Relaxed point defects in LiCu4Mg9BeAl5Te20 (I-4)

Each is one defect in a periodic cell, named by the atoms that it adds and removes. Nearby atoms may have rearranged, and its site needn't be the most stable one. Unless it was free, the lattice is the bulk crystal's, which may come from another functional.

Al in place of one Mg atom (Al21Be4Cu16Li4Mg35Te80, charge +1), relaxed in r2SCAN+rVV10:
160
Lattice="0 13.8268 -12.428 13.8268 0 -12.428 -13.8268 0 -12.428" pbc="T T T"
Te 0.586 11.684 -32.522
Cu 1.372 9.643 -31.111
Cu -4.184 12.453 -31.026
Te 3.368 10.331 -29.61
Te -2.144 13.239 -29.616
Te -0.546 8.916 -29.547
Te -6.105 11.91 -29.385
Al 0.004 6.893 -27.955
Mg -1.322 11.061 -27.979
Al 2.86 12.351 -28.032
Mg 4.185 8.228 -27.938
Al -5.481 9.794 -27.895
Te -8.827 13.06 -26.557
Te 4.956 13.07 -26.572
Te -2.025 6.374 -26.379
Te 2.021 7.437 -26.369
Te 6.301 9.143 -26.375
Te 0.853 11.839 -26.439
Te -3.424 10.28 -26.332
Cu -8.301 11.138 -24.914
Cu 5.512 11.139 -24.932
Mg -4.188 12.499 -24.869
Mg 9.615 12.502 -24.886
Mg -1.328 4.188 -24.842
Cu 2.689 5.512 -24.777
Cu -2.69 8.304 -24.799
Mg 1.326 9.616 -24.823
Te -3.547 3.423 -23.38
Te -10.279 10.405 -23.381
Te 3.553 10.398 -23.391
Te 1.988 0.855 -23.271
Te 4.685 6.301 -23.333
Te -4.679 7.522 -23.343
Te 9.143 7.526 -23.333
Te -6.372 11.804 -23.333
Te 7.437 11.806 -23.34
Te -1.98 12.956 -23.265
Te 11.839 12.974 -23.27
Te -0.767 8.829 -23.155
Te 0.757 4.955 -23.136
Mg 5.6 4.184 -21.771
Al -4.033 5.481 -21.817
Al -9.794 8.346 -21.817
Al 4.033 8.348 -21.816
Mg -5.564 9.645 -21.764
Mg 8.229 9.642 -21.77
Al 6.894 13.822 -21.754
Mg -2.765 1.322 -21.729
Al 1.476 2.86 -21.676
Be 0.003 6.904 -21.738
Al -1.424 10.941 -21.675
Al 12.35 10.967 -21.676
Mg -11.06 12.506 -21.73
Mg 2.729 12.49 -21.736
Te -1.916 6.105 -20.327
Te -11.911 7.722 -20.326
Te 1.928 7.688 -20.336
Te -4.91 0.544 -20.163
Te -6.053 4.933 -20.237
Te 7.785 4.927 -20.223
Te -7.773 8.893 -20.236
Te 6.043 8.902 -20.222
Te 0.615 11.602 -20.158
Te -8.915 13.284 -20.163
Te 4.883 13.293 -20.163
Te -0.586 2.144 -20.093
Te 3.497 3.37 -20.099
Te -3.474 10.46 -20.104
Te 10.33 10.459 -20.099
Cu -1.375 4.185 -18.684
Mg -11.12 5.6 -18.663
Mg 2.729 5.613 -18.659
Mg -2.707 8.227 -18.664
Mg 11.098 8.217 -18.658
Cu 1.393 9.617 -18.702
Al 0 0 -18.64
Cu 4.186 1.376 -18.598
Mg -5.611 2.727 -18.624
Mg 8.228 2.709 -18.619
Li -6.913 6.912 -18.639
Li 6.914 6.914 -18.643
Mg -8.216 11.099 -18.623
Mg 5.6 11.12 -18.619
Cu -4.211 12.437 -18.581
Te 2.145 0.586 -17.188
Te -3.368 3.495 -17.184
Te 10.459 3.476 -17.177
Te 3.37 10.353 -17.179
Te -13.294 4.882 -17.118
Te 0.545 4.912 -17.12
Te -8.901 6.041 -17.059
Te -4.926 7.784 -17.059
Te -0.533 8.946 -17.12
Te -2.225 13.214 -17.124
Te 6.107 1.918 -16.956
Te 4.935 6.055 -17.047
Te 8.893 7.774 -17.046
Te -7.685 1.925 -16.947
Te -6.14 11.901 -16.946
Al 10.94 1.426 -15.607
Al -2.859 1.475 -15.607
Mg 1.322 2.766 -15.554
Al 2.888 12.402 -15.608
Be -6.901 0.001 -15.545
Be 6.904 -0.001 -15.544
Mg -12.489 2.727 -15.546
Al -8.347 4.03 -15.465
Al 5.483 4.034 -15.466
Mg -4.184 5.597 -15.511
Mg 9.645 5.566 -15.519
Al -0.004 6.935 -15.528
Mg 4.184 8.263 -15.52
Al -5.479 9.795 -15.464
Mg -1.337 11.1 -15.546
Te -4.954 0.757 -14.147
Te 8.829 0.769 -14.127
Te -0.853 1.987 -14.013
Te 12.956 1.98 -14.018
Te 2.026 7.455 -13.951
Te 0.872 11.847 -14.019
Te 3.424 3.547 -13.904
Te -10.398 3.552 -13.89
Te -6.301 4.684 -13.949
Te 7.523 4.681 -13.94
Te -2.021 6.391 -13.94
Te 6.306 9.148 -13.94
Te -3.429 10.276 -13.889
Mg -9.615 1.326 -12.46
Cu -5.51 2.689 -12.507
Cu 8.302 2.692 -12.484
Li 0 0.001 -12.418
Mg 4.188 1.328 -12.44
Mg -1.325 4.21 -12.396
Cu 2.69 5.525 -12.371
Mg -6.913 6.913 -12.426
Mg 6.913 6.914 -12.427
Mg 1.327 9.639 -12.414
Cu -2.689 8.317 -12.348
Te -3.551 3.429 -10.964
Te -7.435 2.022 -10.915
Te 6.374 2.023 -10.904
Te 4.679 6.305 -10.914
Te 1.981 0.871 -10.835
Te 0.767 4.998 -10.726
Te -0.758 8.873 -10.707
Al -4.031 5.479 -9.389
Al -6.891 0.006 -9.327
Mg -2.726 1.338 -9.309
Mg 5.564 4.181 -9.335
Be -0.002 6.923 -9.309
Al 1.425 2.887 -9.246
Te -1.927 6.142 -7.906
Te -4.881 0.536 -7.736
Te -0.613 2.226 -7.728
Te 3.475 3.368 -7.675
Cu -1.393 4.213 -6.273
Mg 0.001 0 -6.213
Cu 4.213 1.392 -6.153
Te 2.227 0.614 -4.697
Li 0 0 -0.008

Mg in place of one Li atom (Al20Be4Cu16Li3Mg37Te80, charge +1), relaxed in r2SCAN+rVV10:
160
Lattice="0 13.8268 -12.428 13.8268 0 -12.428 -13.8268 0 -12.428" pbc="T T T"
Te 0.618 11.605 -32.589
Cu 1.385 9.605 -31.133
Cu -4.211 12.443 -31.008
Te 3.354 10.347 -29.608
Te -2.224 13.217 -29.552
Te -0.54 8.943 -29.546
Te -6.143 11.898 -29.384
Al 0.001 6.925 -27.963
Mg 4.176 8.251 -27.955
Mg -1.34 11.098 -27.971
Al 2.877 12.394 -28.03
Al -5.477 9.796 -27.897
Te 4.984 13.059 -26.551
Te -8.827 13.053 -26.547
Te -2.029 6.384 -26.392
Te 2.019 7.457 -26.381
Te 6.292 9.138 -26.374
Te 0.862 11.845 -26.445
Te -3.432 10.273 -26.321
Cu -8.286 11.124 -24.92
Cu 5.523 11.131 -24.92
Mg -4.188 12.504 -24.878
Mg 9.571 12.48 -24.916
Mg -1.345 4.255 -24.8
Cu 2.705 5.544 -24.795
Cu -2.696 8.304 -24.794
Mg 1.323 9.639 -24.836
Te -3.563 3.439 -23.398
Te -10.262 10.388 -23.399
Te 3.555 10.393 -23.392
Te 4.691 6.304 -23.331
Te -4.688 7.534 -23.341
Te 9.137 7.523 -23.331
Te -6.371 11.808 -23.335
Te 7.444 11.797 -23.322
Te -1.982 12.965 -23.269
Te 2.055 0.876 -23.237
Te 0.776 4.999 -23.169
Te -0.767 8.842 -23.162
Te 11.776 12.953 -23.237
Mg 5.582 4.189 -21.758
Al -4.037 5.499 -21.816
Al -9.786 8.328 -21.815
Al 4.033 8.349 -21.815
Mg 8.247 9.638 -21.757
Mg -5.575 9.651 -21.761
Al -6.902 13.825 -21.753
Mg -2.766 1.393 -21.705
Al 1.409 2.93 -21.654
Be 0.001 6.924 -21.745
Al 12.42 10.898 -21.653
Al -1.432 10.95 -21.685
Mg -11.058 12.436 -21.705
Mg 2.73 12.486 -21.743
Te -1.926 6.148 -20.338
Te -11.9 7.681 -20.339
Te 1.928 7.683 -20.332
Te -4.897 0.529 -20.169
Te -0.615 2.222 -20.162
Te -6.047 4.93 -20.23
Te 7.782 4.93 -20.225
Te -7.777 8.898 -20.229
Te 6.046 8.897 -20.224
Te 0.61 11.601 -20.162
Te -8.927 13.299 -20.168
Te 4.886 13.287 -20.169
Te 3.481 3.349 -20.115
Te -3.48 10.472 -20.107
Te 10.349 10.478 -20.115
Cu -1.383 4.223 -18.705
Mg -11.104 5.585 -18.666
Mg 2.718 5.589 -18.661
Mg -2.72 8.243 -18.664
Mg 11.11 8.238 -18.661
Cu 1.385 9.614 -18.706
Mg 0.001 0.001 -18.631
Cu 4.214 1.386 -18.579
Mg -5.582 2.721 -18.623
Mg 8.238 2.716 -18.625
Li -6.912 6.914 -18.645
Li 6.914 6.913 -18.642
Mg -8.243 11.106 -18.622
Mg 5.588 11.11 -18.624
Cu -4.223 12.442 -18.583
Te -3.352 3.481 -17.181
Te 10.479 3.478 -17.171
Te 3.348 10.347 -17.17
Te 2.227 0.61 -17.124
Te -13.297 4.9 -17.12
Te 0.541 4.886 -17.118
Te -8.895 6.05 -17.059
Te 4.93 6.046 -17.059
Te -4.93 7.778 -17.058
Te 8.898 7.781 -17.059
Te -0.529 8.928 -17.117
Te -2.222 13.209 -17.126
Te 6.145 1.929 -16.953
Te -7.676 1.927 -16.949
Te -6.148 11.9 -16.949
Al -2.874 1.433 -15.602
Al 10.9 1.407 -15.632
Mg -12.429 2.769 -15.584
Mg -1.395 11.059 -15.581
Al 2.929 12.419 -15.632
Be -6.901 -0.001 -15.542
Be 6.903 -0.001 -15.541
Mg 1.342 2.73 -15.543
Al -8.324 4.041 -15.473
Al 5.479 4.032 -15.469
Mg -4.173 5.576 -15.527
Mg 9.639 5.579 -15.528
Al 0 6.903 -15.533
Mg 4.19 8.247 -15.527
Al -5.5 9.787 -15.472
Te -4.983 0.769 -14.125
Te 8.829 0.775 -14.12
Te 12.958 2.053 -14.051
Te 0.872 11.777 -14.051
Te -0.86 1.982 -14.017
Te 7.524 4.69 -13.954
Te -2.018 6.37 -13.951
Te 2.03 7.445 -13.963
Te 6.305 9.137 -13.953
Te -10.384 3.568 -13.889
Te 3.434 3.555 -13.894
Te -6.29 4.691 -13.947
Te -3.44 10.261 -13.887
Mg -9.568 1.348 -12.49
Cu -5.522 2.698 -12.493
Cu 8.287 2.704 -12.492
Mg -13.825 0.003 -12.428
Li 0 0 -12.429
Mg 4.189 1.324 -12.45
Mg -1.322 4.188 -12.407
Cu 2.697 5.524 -12.367
Mg -6.913 6.913 -12.428
Mg 6.914 6.913 -12.429
Cu -2.704 8.284 -12.366
Mg 1.345 9.573 -12.371
Te -3.553 3.433 -10.964
Te -7.442 2.03 -10.896
Te 6.372 2.019 -10.907
Te 4.69 6.293 -10.912
Te 1.982 0.862 -10.84
Te 0.769 4.984 -10.735
Te -0.774 8.828 -10.739
Al -4.031 5.477 -9.389
Al 6.904 0.001 -9.325
Mg -2.728 1.34 -9.315
Al 1.434 2.876 -9.256
Mg 5.577 4.176 -9.333
Be 0.001 6.901 -9.317
Te -1.929 6.144 -7.904
Te -4.884 0.54 -7.741
Te -0.609 2.226 -7.733
Te 3.482 3.354 -7.678
Cu -1.385 4.213 -6.279
Mg 0.001 -0.001 -6.227
Cu 4.224 1.386 -6.154
Te 2.224 0.617 -4.698

Li in place of one Be atom (Al20Be3Cu16Li5Mg36Te80, charge -1), relaxed in r2SCAN+rVV10:
160
Lattice="0 13.8268 -12.428 13.8268 0 -12.428 -13.8268 0 -12.428" pbc="T T T"
Te 0.623 11.593 -32.576
Cu 1.385 9.6 -31.12
Cu -4.206 12.451 -31.006
Te 3.362 10.347 -29.603
Te -0.532 8.931 -29.523
Te -2.216 13.209 -29.54
Te -6.151 11.912 -29.391
Mg -1.332 11.092 -27.958
Al 2.884 12.41 -28.041
Al -0.001 6.913 -27.927
Mg 4.164 8.252 -27.935
Al -5.501 9.805 -27.916
Te 4.989 13.059 -26.553
Te 0.885 11.854 -26.45
Te -8.829 13.064 -26.536
Te -2.027 6.371 -26.353
Te 2.025 7.455 -26.354
Te 6.292 9.143 -26.365
Te -3.468 10.289 -26.348
Cu -8.29 11.119 -24.921
Cu 5.523 11.135 -24.909
Mg -4.202 12.504 -24.869
Mg 9.636 12.507 -24.88
Mg -1.329 4.168 -24.81
Cu 2.748 5.497 -24.825
Mg -6.907 6.914 -24.848
Mg 6.902 6.912 -24.848
Cu -2.754 8.328 -24.824
Mg 1.325 9.656 -24.811
Te -3.582 3.443 -23.369
Te 9.146 7.537 -23.351
Te -10.26 10.358 -23.402
Te 3.579 10.382 -23.37
Te 2.013 0.752 -23.279
Te 0.839 4.819 -23.264
Te 4.696 6.315 -23.32
Te -4.701 7.51 -23.32
Te -0.843 9.007 -23.264
Te -6.378 11.796 -23.324
Te 7.459 11.814 -23.338
Te 11.844 12.963 -23.267
Te -2.016 13.075 -23.281
Mg 5.556 4.186 -21.758
Al -4.104 5.468 -21.751
Li 0.003 6.916 -21.751
Al -9.789 8.321 -21.816
Al 4.104 8.359 -21.752
Mg -5.559 9.641 -21.757
Mg 8.31 9.675 -21.773
Mg -2.728 1.355 -21.741
Al 1.444 2.81 -21.746
Al -1.447 11.017 -21.748
Al 12.418 10.952 -21.682
Mg -11.066 12.43 -21.726
Mg 2.727 12.471 -21.742
Te -11.9 7.674 -20.331
Te -4.884 0.537 -20.174
Te -0.599 2.214 -20.178
Te -6.162 4.899 -20.218
Te 7.775 4.932 -20.232
Te -2.093 6.072 -20.237
Te 2.094 7.755 -20.234
Te -7.778 8.895 -20.232
Te 6.162 8.928 -20.219
Te 0.596 11.613 -20.179
Te -8.927 13.28 -20.161
Te 4.883 13.29 -20.174
Te 3.468 3.334 -20.129
Te -3.47 10.493 -20.129
Te 10.381 10.48 -20.097
Cu -1.416 4.164 -18.676
Mg 2.743 5.587 -18.688
Mg -2.744 8.239 -18.69
Cu 1.413 9.666 -18.675
Mg -0.002 0.008 -18.65
Cu 4.221 1.39 -18.59
Mg -5.591 2.713 -18.63
Mg 8.231 2.724 -18.619
Mg -11.121 5.583 -18.649
Li -6.927 6.919 -18.629
Li 6.924 6.907 -18.629
Mg 11.118 8.244 -18.649
Mg -8.234 11.103 -18.619
Mg 5.589 11.113 -18.63
Cu -4.223 12.439 -18.591
Mg 0 13.818 -18.65
Te -3.377 3.448 -17.151
Te 10.463 3.479 -17.175
Te 3.374 10.38 -17.15
Te 2.23 0.621 -17.134
Te -13.297 4.895 -17.096
Te 0.541 4.887 -17.146
Te -0.543 8.94 -17.146
Te -2.232 13.206 -17.134
Te -7.677 1.915 -16.963
Te 4.94 6.027 -17.048
Te -8.909 6.053 -17.047
Te -4.941 7.799 -17.049
Te 8.907 7.772 -17.047
Te 6.145 1.924 -16.947
Te -6.146 11.902 -16.948
Al -2.893 1.414 -15.583
Al 10.941 1.416 -15.613
Mg 1.339 2.748 -15.564
Al -0.001 6.913 -15.572
Mg -1.341 11.079 -15.564
Al 2.891 12.414 -15.583
Be -6.913 0 -15.535
Be 6.913 -0.001 -15.536
Mg -12.498 2.734 -15.53
Al -8.328 4.02 -15.487
Al 5.496 4.028 -15.458
Mg -4.18 5.582 -15.54
Mg 9.661 5.574 -15.507
Mg 4.178 8.244 -15.54
Al -5.498 9.797 -15.459
Te -4.999 0.764 -14.108
Te 8.836 0.768 -14.124
Te -0.86 1.994 -14.023
Te 12.94 1.971 -14.022
Te -6.297 4.698 -13.959
Te -2.019 6.383 -13.975
Te 2.017 7.444 -13.975
Te 6.295 9.129 -13.959
Te 0.858 11.832 -14.023
Te -10.362 3.536 -13.92
Te 3.434 3.55 -13.896
Te 7.533 4.683 -13.937
Te -3.436 10.276 -13.896
Mg 4.188 1.319 -12.452
Cu -5.538 2.709 -12.493
Cu 8.301 2.692 -12.481
Li 0.006 0.012 -12.441
Mg -9.628 1.322 -12.44
Mg -1.332 4.205 -12.422
Cu 2.686 5.526 -12.378
Cu -2.688 8.301 -12.379
Mg 1.329 9.621 -12.422
Li -0.007 13.814 -12.44
Te -3.568 3.469 -10.973
Te -7.451 2.03 -10.897
Te 6.365 2.012 -10.91
Te 4.678 6.289 -10.922
Te 1.981 0.863 -10.838
Te 0.759 4.984 -10.74
Te -0.762 8.841 -10.739
Al -4.04 5.505 -9.388
Al -6.915 0 -9.324
Al 6.912 0 -9.319
Mg -2.763 1.396 -9.298
Al 1.407 2.874 -9.255
Mg 5.517 4.151 -9.344
Be -0.001 6.913 -9.322
Te -1.929 6.153 -7.903
Te -4.903 0.548 -7.734
Te -0.625 2.234 -7.72
Te 3.444 3.347 -7.669
Cu -1.388 4.227 -6.265
Cu 4.205 1.377 -6.15
Te 2.215 0.617 -4.684

Cu in place of one Be atom (Al20Be3Cu17Li4Mg36Te80, charge -1), relaxed in r2SCAN+rVV10:
160
Lattice="0 13.8268 -12.428 13.8268 0 -12.428 -13.8268 0 -12.428" pbc="T T T"
Te 0.616 11.599 -32.585
Cu 1.383 9.608 -31.126
Cu -4.21 12.447 -31.01
Te 3.361 10.349 -29.604
Te -2.218 13.218 -29.55
Te -0.539 8.933 -29.534
Te -6.152 11.909 -29.393
Mg -1.336 11.097 -27.964
Al 2.881 12.405 -28.034
Be 6.912 13.825 -27.965
Al -0.005 6.912 -27.936
Mg 4.164 8.252 -27.937
Al -5.492 9.804 -27.908
Te -8.832 13.065 -26.536
Te 4.987 13.059 -26.549
Te -2.031 6.375 -26.364
Te 2.023 7.448 -26.367
Te 6.295 9.143 -26.372
Te 0.88 11.846 -26.447
Te -3.455 10.275 -26.34
Cu -8.294 11.123 -24.918
Cu 5.52 11.13 -24.913
Mg -4.198 12.498 -24.873
Mg 9.626 12.503 -24.875
Mg -1.313 4.19 -24.808
Cu 2.706 5.501 -24.808
Mg -6.901 6.91 -24.844
Mg 6.894 6.915 -24.845
Cu -2.724 8.32 -24.805
Mg 1.31 9.634 -24.808
Te -3.568 3.442 -23.379
Te -10.268 10.38 -23.394
Te 3.565 10.382 -23.38
Te 1.996 0.804 -23.275
Te 4.685 6.314 -23.328
Te -4.692 7.512 -23.324
Te 9.137 7.53 -23.342
Te -6.377 11.798 -23.325
Te 7.449 11.805 -23.333
Te -2 13.025 -23.276
Te 11.837 12.965 -23.267
Te 0.798 4.923 -23.211
Te -0.805 8.907 -23.214
Mg 5.551 4.19 -21.765
Al -4.043 5.481 -21.761
Cu 0.002 6.923 -21.753
Al -9.789 8.336 -21.816
Al 4.043 8.345 -21.762
Mg -5.555 9.64 -21.759
Mg 8.271 9.656 -21.763
Mg -2.725 1.359 -21.738
Al 1.43 2.871 -21.738
Al -1.433 10.959 -21.739
Al 12.403 10.951 -21.683
Mg -11.084 12.468 -21.737
Mg 2.726 12.467 -21.741
Te -1.991 6.112 -20.288
Te -11.901 7.68 -20.335
Te 1.992 7.718 -20.287
Te -4.886 0.537 -20.175
Te -0.6 2.226 -20.172
Te -6.11 4.916 -20.223
Te 7.771 4.927 -20.236
Te -7.775 8.902 -20.231
Te 6.111 8.909 -20.225
Te 0.599 11.603 -20.175
Te -8.937 13.29 -20.167
Te 4.884 13.289 -20.175
Te 3.468 3.348 -20.122
Te -3.469 10.481 -20.121
Te 10.359 10.472 -20.106
Mg 0.001 0.016 -18.655
Cu -1.407 4.199 -18.693
Mg -11.116 5.584 -18.656
Mg 2.721 5.603 -18.693
Mg -2.724 8.224 -18.693
Mg 11.111 8.242 -18.656
Cu 1.406 9.634 -18.693
Mg -0.004 13.811 -18.656
Cu 4.216 1.394 -18.588
Mg -5.584 2.717 -18.627
Mg 8.235 2.715 -18.627
Li -6.922 6.919 -18.634
Li 6.92 6.906 -18.635
Mg -8.24 11.112 -18.623
Mg 5.582 11.109 -18.628
Cu -4.219 12.436 -18.59
Te -3.362 3.462 -17.16
Te 10.461 3.476 -17.177
Te 3.361 10.366 -17.158
Te 2.229 0.617 -17.129
Te -13.296 4.893 -17.108
Te 0.538 4.888 -17.133
Te 4.933 6.032 -17.053
Te -4.935 7.794 -17.052
Te -0.539 8.94 -17.134
Te -2.23 13.209 -17.129
Te -7.677 1.917 -16.963
Te 6.146 1.924 -16.951
Te -8.907 6.053 -17.049
Te 8.903 7.773 -17.048
Te -6.147 11.902 -16.953
Al -2.89 1.424 -15.592
Al 10.942 1.419 -15.606
Mg 1.34 2.746 -15.562
Al -0.002 6.914 -15.563
Mg -1.342 11.08 -15.561
Al 2.89 12.404 -15.591
Be -6.914 -0.001 -15.536
Mg -12.496 2.729 -15.539
Al -8.339 4.023 -15.48
Al 5.492 4.03 -15.466
Mg -4.184 5.579 -15.535
Mg 9.657 5.572 -15.51
Mg 4.182 8.247 -15.534
Al -5.495 9.796 -15.467
Te -4.997 0.764 -14.109
Te 8.836 0.767 -14.121
Te -0.86 1.991 -14.022
Te 12.944 1.979 -14.019
Te -2.021 6.38 -13.964
Te 2.018 7.449 -13.965
Te 0.859 11.837 -14.023
Te -10.378 3.551 -13.914
Te 3.436 3.55 -13.895
Te -6.306 4.697 -13.95
Te 7.529 4.683 -13.942
Te 6.304 9.13 -13.948
Te -3.439 10.277 -13.894
Cu -5.535 2.706 -12.491
Cu 8.303 2.696 -12.484
Li 0.006 0.007 -12.437
Mg -9.632 1.33 -12.444
Mg 4.198 1.324 -12.448
Mg -1.33 4.2 -12.416
Cu 2.693 5.528 -12.373
Cu -2.698 8.3 -12.372
Mg 1.328 9.627 -12.415
Li -0.007 13.819 -12.436
Te -3.56 3.447 -10.968
Te -7.452 2.029 -10.898
Te 6.375 2.021 -10.904
Te 4.684 6.295 -10.912
Te 1.988 0.861 -10.839
Te 0.765 4.985 -10.738
Te -0.768 8.841 -10.738
Al -4.041 5.49 -9.39
Al -6.916 0 -9.324
Al 6.913 -0.001 -9.32
Mg -2.745 1.36 -9.31
Al 1.422 2.875 -9.255
Mg 5.555 4.17 -9.333
Be -0.002 6.912 -9.322
Te -1.932 6.148 -7.907
Te -4.894 0.538 -7.742
Te -0.619 2.228 -7.731
Te 3.465 3.354 -7.677
Cu -1.39 4.219 -6.272
Cu 4.208 1.38 -6.154
Te 2.215 0.608 -4.696
